Relaxed structures: P21/m Zn3Mo2O9(001) on P2/c LuTaO4(010)

1 cell of Zn3Mo2O9(001) on 2 of LuTaO4(010), with [010] along [101]; the film is strained by −0.9% and −4.5% in the plane and +2.9% along its normal. The learned potential PET-MAD placed the film on the substrate, for up to three pairs of terminations. DFT then relaxed up to 6 Å on each side of the interface, with the rest of the substrate held and the rest of the film rigid, and the same atoms of each slab alone.

The interface (16 Lu, 12 Mo, 118 O, 16 Ta and 18 Zn atoms), relaxed in r2SCAN+rVV10:
180
Lattice="-4.4925 5.1611 0 -5.5489 -5.1611 0 0 0 57.6" pbc="T T F"
O -3.901 -2.767 7.007
O -6.406 0.193 7.007
O -1.385 0.193 7.007
O -3.373 2.394 7.007
Lu -5.157 -1.288 7.969
Lu -4.628 3.873 7.969
Ta -7.402 1.291 8.094
Ta -2.382 1.291 8.094
O -6.595 -2.629 8.858
O -8.734 0.048 8.856
O -3.713 0.048 8.856
O -6.067 2.532 8.858
O -3.952 -2.552 9.671
O -6.356 -0.03 9.672
O -1.335 -0.03 9.672
O -3.424 2.609 9.671
Ta -7.664 -1.291 10.362
Ta -2.643 -1.291 10.362
Lu -5.417 -3.87 10.722
Lu -4.889 1.291 10.722
O -6.496 -2.126 11.543
O -8.832 -0.455 11.541
O -3.812 -0.455 11.541
O -5.968 3.035 11.543
O -4.097 -3.051 12.43
O -6.208 0.47 12.43
O -1.188 0.47 12.43
O -3.569 2.11 12.43
Lu -5.153 -1.29 13.241
Lu -4.625 3.871 13.241
Ta -7.399 1.29 13.619
Ta -2.378 1.29 13.619
O -6.616 -2.58 14.33
O -8.71 -0.001 14.33
O -3.689 -0.001 14.33
O -6.088 2.581 14.33
O -3.954 -2.581 15.047
O -6.352 0.001 15.047
O -1.331 0.001 15.047
O -3.425 2.58 15.047
Ta -7.663 -1.29 15.758
Ta -2.642 -1.29 15.758
Lu -5.417 -3.871 16.136
Lu -4.889 1.29 16.136
O -6.472 -2.11 16.947
O -8.854 -0.47 16.947
O -3.833 -0.47 16.947
O -5.944 3.051 16.947
O -4.097 -3.051 17.803
O -6.208 0.47 17.803
O -1.188 0.47 17.803
O -3.569 2.11 17.803
Lu -5.153 -1.29 18.614
Lu -4.625 3.871 18.614
Ta -7.399 1.29 18.992
Ta -2.378 1.29 18.992
O -6.616 -2.58 19.703
O -8.71 -0.001 19.703
O -3.689 -0.001 19.703
O -6.088 2.581 19.703
O -3.954 -2.581 20.42
O -6.352 0.001 20.42
O -1.331 0.001 20.42
O -3.425 2.58 20.42
Ta -7.663 -1.29 21.131
Ta -2.642 -1.29 21.131
Lu -5.417 -3.871 21.509
Lu -4.889 1.29 21.509
O -6.472 -2.11 22.32
O -8.854 -0.47 22.32
O -3.833 -0.47 22.32
O -5.944 3.051 22.32
O -4.088 -3.043 23.207
O -6.219 0.459 23.209
O -1.193 0.463 23.184
O -3.571 2.121 23.191
Lu -5.155 -1.294 23.993
Lu -4.629 3.874 24.003
Ta -7.402 1.286 24.387
Ta -2.382 1.289 24.359
O -6.64 -2.563 25.026
O -3.676 -0.021 25.024
O -8.689 -0.02 25.059
O -6.112 2.593 25.061
O -1.305 -0.019 25.837
O -4.017 -2.59 25.895
O -6.299 0.013 25.905
O -3.453 2.582 25.864
Ta -7.609 -1.307 26.536
Ta -2.7 -1.282 26.519
Lu -5.447 -3.958 26.898
Lu -4.878 1.373 26.904
O -6.64 -2.341 27.695
O -8.623 -0.317 27.719
O -3.637 -0.22 27.693
O -6.197 2.889 27.715
O -0.75 0.483 28.832
O -4.116 2.026 28.915
Zn -2.451 1.202 29.049
Zn -4.643 3.846 29.02
O -4.114 -2.652 30.108
Zn -5.514 -3.941 30.509
O -7.137 -2.694 30.627
O -8.994 -0.56 30.617
O -3.232 0.071 30.682
Zn -4.776 1.411 30.727
O -5.858 3.121 30.728
O -6.175 0.055 30.762
Mo -3.053 -1.648 31.094
Mo -7.43 -1.07 31.271
O -5.567 -4.003 32.474
O -4.315 1.764 32.645
O -3.384 -1.907 32.794
O -7.5 -1.103 33.018
Mo -5.799 -4.177 34.196
Mo -4.621 1.527 34.357
O -1.51 -0.194 34.517
Zn -2.904 -1.523 34.695
O -4.448 -0.174 34.836
O -6.291 1.904 34.783
O -6.143 -2.616 34.968
Zn -7.724 -1.301 34.953
O -8.816 0.446 35.002
O -3.576 2.559 35.328
O -3.503 -2.093 36.483
Zn -5.217 -1.323 36.54
Zn -7.466 1.252 36.542
O -6.934 -0.564 36.6
O -1.315 -0.048 37.757
Zn -2.711 -1.356 38.131
O -4.297 -0.043 38.115
O -6.111 2.062 38.081
O -5.989 -2.482 38.248
O -8.636 0.596 38.302
Zn -7.531 -1.136 38.389
O -3.372 2.692 38.569
Mo -5.814 -4.181 38.726
Mo -4.636 1.519 38.888
O -2.799 -1.426 40.095
O -7.072 -0.785 40.28
O -6.114 -4.428 40.442
O -4.841 1.372 40.627
Mo -3.001 -1.575 41.834
Mo -7.371 -1.031 41.995
O -4.261 -2.752 42.154
Zn -5.655 -4.081 42.333
O -9.041 -0.654 42.421
O -7.198 -2.732 42.473
O -3.344 -0.013 42.606
Zn -4.925 1.302 42.59
O -6.018 3.049 42.64
O -6.327 0 42.965
O -0.704 0.51 44.12
Zn -2.419 1.28 44.178
O -4.136 2.039 44.238
Zn -4.667 3.855 44.18
O -4.066 -2.606 45.395
O -6.993 -2.619 45.682
O -8.839 -0.481 45.653
Zn -5.448 -3.939 45.797
O -3.178 0.135 45.899
O -5.82 3.195 45.994
O -6.049 0.112 46.086
Zn -4.693 1.502 46.082
Mo -3.015 -1.57 46.35
Mo -7.331 -1.035 46.395
O -5.492 -4.029 47.784
O -4.418 1.757 48.036
O -3.384 -1.797 48.051
O -7.529 -1.206 48.117
Mo -5.608 -4.117 49.538
Mo -4.645 1.621 49.775
Zn -2.858 -1.315 49.858
O -1.391 -0.042 49.908
Zn -7.573 -1.319 50.039
O -6.012 -2.517 50.217
O -8.609 0.363 50.233
O -6.26 2.231 50.225
O -4.346 -0.072 50.261
O -3.437 2.626 50.564

The strained slab of P21/m Zn3Mo2O9(001) alone (12 Mo, 54 O and 18 Zn atoms), relaxed in r2SCAN+rVV10:
84
Lattice="-4.4925 5.1611 0 -5.5489 -5.1611 0 0 0 35.84" pbc="T T F"
O -0.876 0.363 7.073
Zn -2.489 1.226 7.227
O -4.122 2.066 7.177
Zn -4.729 3.805 7.267
O -4.152 -2.676 8.335
Zn -5.559 -3.992 8.658
O -7.087 -2.642 8.7
O -8.913 -0.517 8.672
O -3.286 0.03 8.834
Zn -4.769 1.427 8.935
O -5.917 3.101 8.94
O -6.143 0.061 9.141
Mo -3.111 -1.667 9.319
Mo -7.432 -1.079 9.465
O -5.607 -4.038 10.653
O -4.305 1.766 10.844
O -3.449 -1.911 11.022
O -7.652 -1.224 11.193
Mo -5.814 -4.181 12.388
Mo -4.635 1.523 12.549
O -1.525 -0.197 12.709
Zn -2.919 -1.527 12.887
O -4.462 -0.177 13.028
O -6.305 1.9 12.975
Zn -7.738 -1.305 13.145
O -6.157 -2.62 13.16
O -8.83 0.442 13.194
O -3.59 2.555 13.52
O -3.517 -2.097 14.675
Zn -5.231 -1.327 14.732
Zn -7.48 1.248 14.734
O -6.949 -0.568 14.792
O -1.329 -0.051 15.949
Zn -2.725 -1.36 16.323
O -4.312 -0.047 16.307
O -6.126 2.058 16.273
O -6.004 -2.486 16.439
O -8.651 0.592 16.494
Zn -7.546 -1.14 16.581
O -3.387 2.688 16.761
Mo -5.828 -4.185 16.918
Mo -4.651 1.515 17.08
O -2.813 -1.43 18.287
O -7.086 -0.789 18.472
O -6.128 -4.431 18.634
O -4.856 1.368 18.819
Mo -3.015 -1.579 20.026
Mo -7.386 -1.035 20.187
O -4.275 -2.756 20.346
Zn -5.669 -4.085 20.525
O -9.056 -0.658 20.613
O -7.213 -2.736 20.665
O -3.359 -0.017 20.798
Zn -4.94 1.298 20.782
O -6.032 3.045 20.832
O -6.341 -0.003 21.157
O -0.719 0.506 22.312
Zn -2.433 1.276 22.37
O -4.151 2.035 22.43
Zn -4.682 3.851 22.372
O -4.08 -2.61 23.587
O -8.853 -0.485 23.845
O -7.008 -2.623 23.874
Zn -5.463 -3.943 23.989
O -3.192 0.131 24.091
O -5.834 3.191 24.186
O -6.063 0.108 24.278
Zn -4.708 1.498 24.274
Mo -3.029 -1.574 24.542
Mo -7.345 -1.039 24.587
O -5.506 -4.033 25.976
O -3.399 -1.801 26.243
O -4.432 1.753 26.228
O -7.543 -1.21 26.309
Mo -5.622 -4.121 27.73
Mo -4.659 1.618 27.966
Zn -2.872 -1.319 28.05
O -1.406 -0.046 28.1
Zn -7.588 -1.322 28.231
O -6.026 -2.521 28.409
O -8.623 0.359 28.425
O -6.274 2.227 28.417
O -4.361 -0.076 28.453
O -3.452 2.622 28.756

The interface (16 Lu, 12 Mo, 118 O, 16 Ta and 18 Zn atoms), relaxed in r2SCAN+rVV10:
180
Lattice="-4.4925 5.1611 0 -5.5489 -5.1611 0 0 0 57.6" pbc="T T F"
O -3.901 -2.767 6.909
O -6.406 0.193 6.909
O -1.385 0.193 6.909
O -3.373 2.394 6.909
Lu -5.157 -1.288 7.871
Lu -4.628 3.873 7.871
Ta -7.402 1.291 7.996
Ta -2.382 1.291 7.996
O -6.595 -2.629 8.76
O -8.734 0.048 8.758
O -3.713 0.048 8.758
O -6.067 2.532 8.76
O -3.952 -2.552 9.573
O -6.356 -0.03 9.574
O -1.335 -0.03 9.574
O -3.424 2.609 9.573
Ta -7.664 -1.291 10.264
Ta -2.643 -1.291 10.264
Lu -5.417 -3.87 10.624
Lu -4.889 1.291 10.624
O -6.496 -2.126 11.445
O -8.832 -0.455 11.443
O -3.812 -0.455 11.443
O -5.968 3.035 11.445
O -4.097 -3.051 12.332
O -6.208 0.47 12.332
O -1.188 0.47 12.332
O -3.569 2.11 12.332
Lu -5.153 -1.29 13.143
Lu -4.625 3.871 13.143
Ta -7.399 1.29 13.521
Ta -2.378 1.29 13.521
O -6.616 -2.58 14.232
O -8.71 -0.001 14.232
O -3.689 -0.001 14.232
O -6.088 2.581 14.232
O -3.954 -2.581 14.949
O -6.352 0.001 14.949
O -1.331 0.001 14.949
O -3.425 2.58 14.949
Ta -7.663 -1.29 15.66
Ta -2.642 -1.29 15.66
Lu -5.417 -3.871 16.038
Lu -4.889 1.29 16.038
O -6.472 -2.11 16.849
O -8.854 -0.47 16.849
O -3.833 -0.47 16.849
O -5.944 3.051 16.849
O -4.097 -3.051 17.705
O -6.208 0.47 17.705
O -1.188 0.47 17.705
O -3.569 2.11 17.705
Lu -5.153 -1.29 18.516
Lu -4.625 3.871 18.516
Ta -7.399 1.29 18.894
Ta -2.378 1.29 18.894
O -6.616 -2.58 19.605
O -8.71 -0.001 19.605
O -3.689 -0.001 19.605
O -6.088 2.581 19.605
O -3.954 -2.581 20.322
O -6.352 0.001 20.322
O -1.331 0.001 20.322
O -3.425 2.58 20.322
Ta -7.663 -1.29 21.033
Ta -2.642 -1.29 21.033
Lu -5.417 -3.871 21.411
Lu -4.889 1.29 21.411
O -6.472 -2.11 22.222
O -8.854 -0.47 22.222
O -3.833 -0.47 22.222
O -5.944 3.051 22.222
O -4.105 -3.055 23.115
O -6.215 0.474 23.11
O -1.186 0.463 23.129
O -3.572 2.105 23.12
Lu -5.152 -1.275 23.884
Lu -4.619 3.86 23.89
Ta -7.418 1.28 24.299
Ta -2.377 1.29 24.305
O -6.66 -2.501 24.899
O -3.646 -0.063 24.944
O -6.138 2.644 24.924
O -8.701 -0.053 24.977
O -3.955 -2.679 25.809
O -6.31 0.037 25.785
O -1.325 0.089 25.849
O -3.458 2.53 25.831
Ta -7.626 -1.325 26.413
Ta -2.625 -1.312 26.407
Lu -5.357 -3.917 26.876
Lu -4.908 1.26 26.896
O -6.632 -2.339 27.552
O -3.854 -0.516 27.556
O -5.991 2.998 27.57
O -8.538 -0.296 27.672
O -5.395 -3.849 29.116
O -5.533 0.966 29.063
O -2.806 1.348 29.096
Zn -3.955 -0.299 29.528
Zn -8.688 -0.257 29.688
O -3.037 -2.053 29.806
Mo -6.917 -3.142 29.877
O -4.678 3.698 29.936
O -7.038 -1.397 30.027
Mo -5.916 2.467 30.078
O -4.094 -0.147 31.425
O -8.404 0.446 31.489
O -1.423 1.433 31.522
O -5.88 2.045 31.776
Mo -4.179 -0.638 33.095
Mo -8.559 -0.056 33.159
O -5.378 -1.899 33.283
Zn -6.825 -3.183 33.446
O -8.318 -1.805 33.441
O -5.719 -4.904 33.692
O -2.601 -1.2 33.676
Zn -6.062 2.212 33.744
O -4.569 0.805 34.047
O -7.489 0.944 34.13
Zn -1.338 -0.363 35.344
O -1.867 1.453 35.285
Zn -3.582 2.223 35.343
O -5.299 2.982 35.402
O -5.229 -1.663 36.559
O -5.532 -4.715 36.884
Zn -6.624 -2.971 36.934
O -8.211 -1.658 36.917
O -4.354 1.064 37.05
O -2.508 -1.019 37.104
Zn -5.896 2.41 37.191
O -7.286 1.077 37.371
Mo -4.178 -0.635 37.528
Mo -8.55 -0.096 37.69
O -6.712 -3.041 38.897
O -5.436 2.761 39.083
O -4.479 -0.881 39.244
O -8.755 -0.243 39.429
Mo -6.914 -3.19 40.636
Mo -5.736 2.515 40.797
O -2.625 0.794 40.957
Zn -4.019 -0.535 41.135
O -2.913 -2.269 41.223
O -5.563 0.814 41.275
O -5.438 -3.727 41.442
O -7.258 -1.629 41.408
Zn -8.839 -0.313 41.392
O -4.691 3.547 41.767
O -4.618 -1.105 42.922
Zn -4.088 -2.921 42.982
Zn -6.332 -0.335 42.98
O -8.049 0.424 43.04
O -2.43 0.94 44.197
O -2.734 -2.112 44.521
Zn -3.826 -0.368 44.571
O -5.412 0.945 44.554
O -5.259 -3.578 44.742
O -7.104 -1.494 44.687
Zn -8.646 -0.148 44.829
O -4.487 3.68 45.009
Mo -6.928 -3.194 45.166
Mo -5.752 2.507 45.328
O -3.933 -0.456 46.524
O -8.1 0.249 46.685
O -1.716 1.727 46.869
O -5.947 2.379 47.062
Mo -4.133 -0.589 48.256
Mo -8.45 0 48.384
O -5.41 -1.734 48.595
O -5.642 -4.763 48.762
Zn -6.788 -3.091 48.776
O -8.267 -1.695 48.864
O -2.652 -1.152 49.045
O -4.49 0.969 49.021
Zn -6.011 2.323 49.06
O -7.415 1.009 49.374
Zn -1.277 -0.307 50.459
O -1.901 1.425 50.525
Zn -3.524 2.278 50.498
O -5.136 3.135 50.635

The strained slab of P21/m Zn3Mo2O9(001) alone (12 Mo, 54 O and 18 Zn atoms), relaxed in r2SCAN+rVV10:
84
Lattice="-4.4925 5.1611 0 -5.5489 -5.1611 0 0 0 35.84" pbc="T T F"
O -2.551 0.887 7.072
O -5.279 -3.877 7.414
O -2.925 -2.018 7.41
O -7.191 -1.574 7.371
O -5.521 0.867 7.429
Zn -3.961 -0.336 7.596
Zn -8.678 -0.331 7.777
O -4.596 3.553 7.783
Mo -6.895 -3.268 7.863
Mo -5.932 2.462 8.12
O -4.005 -0.455 9.52
O -8.162 0.143 9.592
O -1.571 1.762 9.601
O -6.074 2.357 9.87
Mo -4.212 -0.629 11.241
Mo -8.53 -0.09 11.293
O -5.5 -1.769 11.549
O -5.73 -4.861 11.646
Zn -6.851 -3.164 11.56
O -8.373 -1.798 11.748
Zn -6.097 2.276 11.85
O -2.702 -1.175 11.988
O -4.546 0.958 11.954
O -7.482 0.947 12.249
O -1.859 1.457 13.404
Zn -1.33 -0.359 13.463
Zn -3.574 2.226 13.462
O -5.291 2.986 13.521
O -5.221 -1.659 14.678
O -5.524 -4.711 15.003
O -8.203 -1.654 15.036
Zn -6.617 -2.968 15.052
O -2.5 -1.016 15.223
O -4.346 1.068 15.169
Zn -5.888 2.414 15.31
O -7.278 1.08 15.49
Mo -4.17 -0.632 15.647
Mo -8.542 -0.093 15.809
O -6.704 -3.037 17.016
O -5.428 2.764 17.201
O -4.471 -0.878 17.363
O -8.747 -0.24 17.548
Mo -6.906 -3.186 18.755
Mo -5.728 2.518 18.916
O -2.618 0.798 19.076
O -2.906 -2.266 19.342
Zn -4.012 -0.532 19.254
O -5.555 0.818 19.394
O -7.25 -1.625 19.527
Zn -8.831 -0.31 19.511
O -5.431 -3.724 19.561
O -4.683 3.55 19.886
O -4.61 -1.101 21.041
Zn -4.08 -2.918 21.101
Zn -6.324 -0.332 21.099
O -8.042 0.427 21.159
O -2.422 0.944 22.316
O -2.726 -2.108 22.64
Zn -3.818 -0.365 22.69
O -5.405 0.948 22.673
O -7.096 -1.491 22.806
O -5.251 -3.574 22.861
Zn -8.638 -0.145 22.948
O -4.479 3.683 23.128
Mo -6.921 -3.19 23.285
Mo -5.744 2.51 23.447
O -3.925 -0.453 24.643
O -8.092 0.252 24.803
O -1.708 1.731 24.988
O -5.939 2.383 25.18
Mo -4.125 -0.585 26.375
Mo -8.442 0.004 26.503
O -5.403 -1.73 26.714
O -5.634 -4.759 26.881
Zn -6.78 -3.087 26.895
O -8.259 -1.692 26.983
O -4.482 0.973 27.14
O -2.644 -1.148 27.164
Zn -6.003 2.326 27.179
O -7.407 1.013 27.493
Zn -1.27 -0.303 28.578
O -1.893 1.428 28.644
Zn -3.516 2.281 28.617
O -5.129 3.138 28.754

The interface (16 Lu, 12 Mo, 118 O, 16 Ta and 18 Zn atoms), relaxed in r2SCAN+rVV10:
180
Lattice="-4.4925 5.1611 0 -5.5489 -5.1611 0 0 0 60.48" pbc="T T F"
O -3.901 -2.767 7.865
O -6.406 0.193 7.865
O -1.385 0.193 7.865
O -3.373 2.394 7.865
Lu -5.157 -1.288 8.827
Lu -4.628 3.873 8.827
Ta -7.402 1.291 8.952
Ta -2.382 1.291 8.952
O -6.595 -2.629 9.716
O -8.734 0.048 9.714
O -3.713 0.048 9.714
O -6.067 2.532 9.716
O -3.952 -2.552 10.529
O -6.356 -0.03 10.53
O -1.335 -0.03 10.53
O -3.424 2.609 10.529
Ta -7.664 -1.291 11.22
Ta -2.643 -1.291 11.22
Lu -5.417 -3.87 11.58
Lu -4.889 1.291 11.58
O -6.496 -2.126 12.401
O -8.832 -0.455 12.399
O -3.812 -0.455 12.399
O -5.968 3.035 12.401
O -4.097 -3.051 13.288
O -6.208 0.47 13.288
O -1.188 0.47 13.288
O -3.569 2.11 13.288
Lu -5.153 -1.29 14.099
Lu -4.625 3.871 14.099
Ta -7.399 1.29 14.477
Ta -2.378 1.29 14.477
O -6.616 -2.58 15.188
O -8.71 -0.001 15.188
O -3.689 -0.001 15.188
O -6.088 2.581 15.188
O -3.954 -2.581 15.905
O -6.352 0.001 15.905
O -1.331 0.001 15.905
O -3.425 2.58 15.905
Ta -7.663 -1.29 16.616
Ta -2.642 -1.29 16.616
Lu -5.417 -3.871 16.994
Lu -4.889 1.29 16.994
O -6.472 -2.11 17.805
O -8.854 -0.47 17.805
O -3.833 -0.47 17.805
O -5.944 3.051 17.805
O -4.097 -3.051 18.661
O -6.208 0.47 18.661
O -1.188 0.47 18.661
O -3.569 2.11 18.661
Lu -5.153 -1.29 19.472
Lu -4.625 3.871 19.472
Ta -7.399 1.29 19.85
Ta -2.378 1.29 19.85
O -6.616 -2.58 20.561
O -8.71 -0.001 20.561
O -3.689 -0.001 20.561
O -6.088 2.581 20.561
O -3.954 -2.581 21.278
O -6.352 0.001 21.278
O -1.331 0.001 21.278
O -3.425 2.58 21.278
Ta -7.663 -1.29 21.989
Ta -2.642 -1.29 21.989
Lu -5.417 -3.871 22.367
Lu -4.889 1.29 22.367
O -6.472 -2.11 23.178
O -8.854 -0.47 23.178
O -3.833 -0.47 23.178
O -5.944 3.051 23.178
O -6.23 0.459 24.023
O -1.199 0.456 24.011
O -4.096 -3.037 24.075
O -3.563 2.119 24.063
Lu -5.166 -1.28 24.853
Lu -4.628 3.877 24.853
Ta -7.401 1.272 25.227
Ta -2.364 1.274 25.214
O -6.577 -2.643 25.907
O -8.691 -0.017 25.918
O -3.668 -0.02 25.902
O -6.061 2.525 25.912
O -6.278 -0.083 26.631
O -1.26 -0.082 26.613
O -3.932 -2.611 26.808
O -3.396 2.568 26.758
Ta -7.59 -1.329 27.445
Ta -2.593 -1.303 27.432
Lu -4.89 1.247 27.591
Lu -5.423 -3.977 27.652
O -3.476 -0.113 28.539
O -5.985 2.892 28.543
O -6.523 -2.33 28.555
O -8.532 -0.213 28.565
O -5.905 0.446 29.482
O -0.963 0.33 29.565
O -3.045 -1.438 30.962
Mo -1.774 -0.193 30.988
Mo -6.36 0.182 31.1
O -8.053 0.687 31.451
Zn -4.335 -2.611 31.643
O -6.057 -1.532 31.564
O -2.376 1.283 31.833
O -4.967 4.264 32.02
O -5.345 1.191 32.146
Zn -3.989 2.482 32.201
O -5.038 -3.277 33.338
Zn -6.786 -2.577 33.294
Zn -9.055 0.048 33.322
O -8.466 -1.752 33.499
O -2.861 -1.229 34.609
O -7.654 0.877 34.948
Zn -4.258 -2.553 34.997
O -5.826 -1.234 34.979
O -1.961 1.483 35.084
O -4.612 4.556 35.174
Zn -3.491 2.844 35.29
O -4.872 1.473 35.409
Mo -1.795 -0.212 35.576
Mo -6.167 0.327 35.738
O -4.33 -2.617 36.945
O -3.054 3.184 37.13
O -2.096 -0.458 37.291
O -6.372 0.18 37.477
Mo -4.532 -2.766 38.684
Mo -3.353 2.938 38.845
O -5.792 -3.944 39.004
Zn -1.637 -0.112 39.183
O -3.181 1.238 39.323
O -5.024 3.315 39.271
Zn -6.456 0.11 39.44
O -4.875 -1.205 39.456
O -7.548 1.857 39.49
O -7.857 -1.191 39.815
O -2.235 -0.682 40.97
Zn -3.949 0.088 41.028
Zn -6.198 2.663 41.03
O -5.667 0.847 41.088
O -5.596 -3.798 42.245
Zn -1.444 0.055 42.619
O -3.03 1.368 42.602
O -4.844 3.473 42.569
O -4.722 -1.071 42.735
O -7.369 2.007 42.789
Zn -6.264 0.275 42.877
O -7.654 -1.058 43.057
Mo -4.546 -2.77 43.214
Mo -3.369 2.93 43.376
O -1.531 -0.015 44.582
O -5.804 0.626 44.768
O -4.847 -3.016 44.929
O -3.574 2.783 45.114
Mo -1.734 -0.164 46.321
Mo -6.104 0.38 46.482
O -2.994 -1.341 46.642
Zn -4.412 -2.681 46.767
O -7.775 0.772 46.893
O -5.928 -1.312 46.963
O -2.102 1.388 47.086
Zn -3.644 2.727 47.072
O -4.731 4.46 47.104
O -5.039 1.397 47.453
O -4.995 -3.249 48.545
O -8.413 -1.709 48.74
Zn -6.66 -2.404 48.803
Zn -8.884 0.129 48.757
O -2.521 -0.941 49.721
Zn -3.872 -2.246 49.765
O -5.487 -1.085 50.109
O -7.435 1.162 50.073
Zn -3.548 2.821 50.455
O -1.828 1.758 50.606
O -4.331 4.661 50.665
Mo -1.57 -0.015 50.912
Mo -6.066 0.398 50.985
O -4.758 1.587 51.199
O -2.084 -0.431 52.462
O -6.652 -0.087 52.489

The strained slab of P21/m Zn3Mo2O9(001) alone (12 Mo, 54 O and 18 Zn atoms), relaxed in r2SCAN+rVV10:
84
Lattice="-4.4925 5.1611 0 -5.5489 -5.1611 0 0 0 36" pbc="T T F"
O -1.282 0.264 6.54
O -5.813 0.652 6.574
O -3.165 -1.391 7.843
Mo -1.855 -0.205 8.052
Mo -6.342 0.218 8.113
O -6.092 -1.556 8.417
O -8.078 0.695 8.36
Zn -4.38 -2.631 8.564
O -2.427 1.282 8.925
O -4.977 4.203 8.969
O -5.398 1.137 9.316
Zn -4.048 2.443 9.296
Zn -6.803 -2.564 10.227
O -5.048 -3.252 10.288
Zn -9.066 0.073 10.276
O -8.46 -1.708 10.486
O -2.871 -1.186 11.568
O -5.827 -1.195 11.948
O -7.665 0.917 11.921
Zn -4.269 -2.517 11.956
O -1.962 1.52 12.06
O -4.623 4.59 12.136
Zn -3.49 2.883 12.268
O -4.879 1.516 12.393
Mo -1.804 -0.175 12.544
Mo -6.176 0.364 12.707
O -4.338 -2.58 13.913
O -3.062 3.221 14.099
O -2.105 -0.421 14.26
O -6.381 0.217 14.445
Mo -4.54 -2.729 15.652
Mo -3.362 2.975 15.813
O -5.8 -3.906 15.973
Zn -1.646 -0.074 16.151
O -5.032 3.352 16.239
O -3.189 1.275 16.292
O -4.884 -1.168 16.424
Zn -6.465 0.147 16.409
O -7.557 1.895 16.458
O -7.866 -1.154 16.784
O -2.244 -0.644 17.939
Zn -3.958 0.125 17.996
Zn -6.207 2.701 17.998
O -5.675 0.884 18.056
O -5.605 -3.761 19.213
O -4.853 3.51 19.537
Zn -1.452 0.092 19.587
O -3.038 1.405 19.571
O -4.73 -1.034 19.703
Zn -6.272 0.312 19.845
O -7.377 2.044 19.758
O -7.662 -1.021 20.025
Mo -4.555 -2.733 20.182
Mo -3.378 2.967 20.344
O -1.54 0.023 21.551
O -5.813 0.663 21.736
O -4.855 -2.979 21.897
O -3.582 2.82 22.083
Mo -1.742 -0.126 23.29
Mo -6.112 0.417 23.451
O -3.002 -1.304 23.61
Zn -4.42 -2.644 23.735
O -5.936 -1.275 23.932
O -7.783 0.809 23.862
Zn -3.652 2.764 24.041
O -2.11 1.426 24.055
O -4.74 4.498 24.072
O -5.048 1.434 24.421
O -5.004 -3.212 25.514
O -8.422 -1.672 25.708
Zn -8.893 0.167 25.725
Zn -6.668 -2.367 25.771
Zn -3.88 -2.209 26.733
O -2.529 -0.903 26.689
O -7.443 1.199 27.041
O -5.496 -1.048 27.077
Zn -3.557 2.858 27.423
O -1.836 1.795 27.575
O -4.339 4.698 27.633
Mo -1.578 0.022 27.881
Mo -6.074 0.435 27.953
O -4.766 1.624 28.167
O -2.093 -0.394 29.43
O -6.66 -0.05 29.457
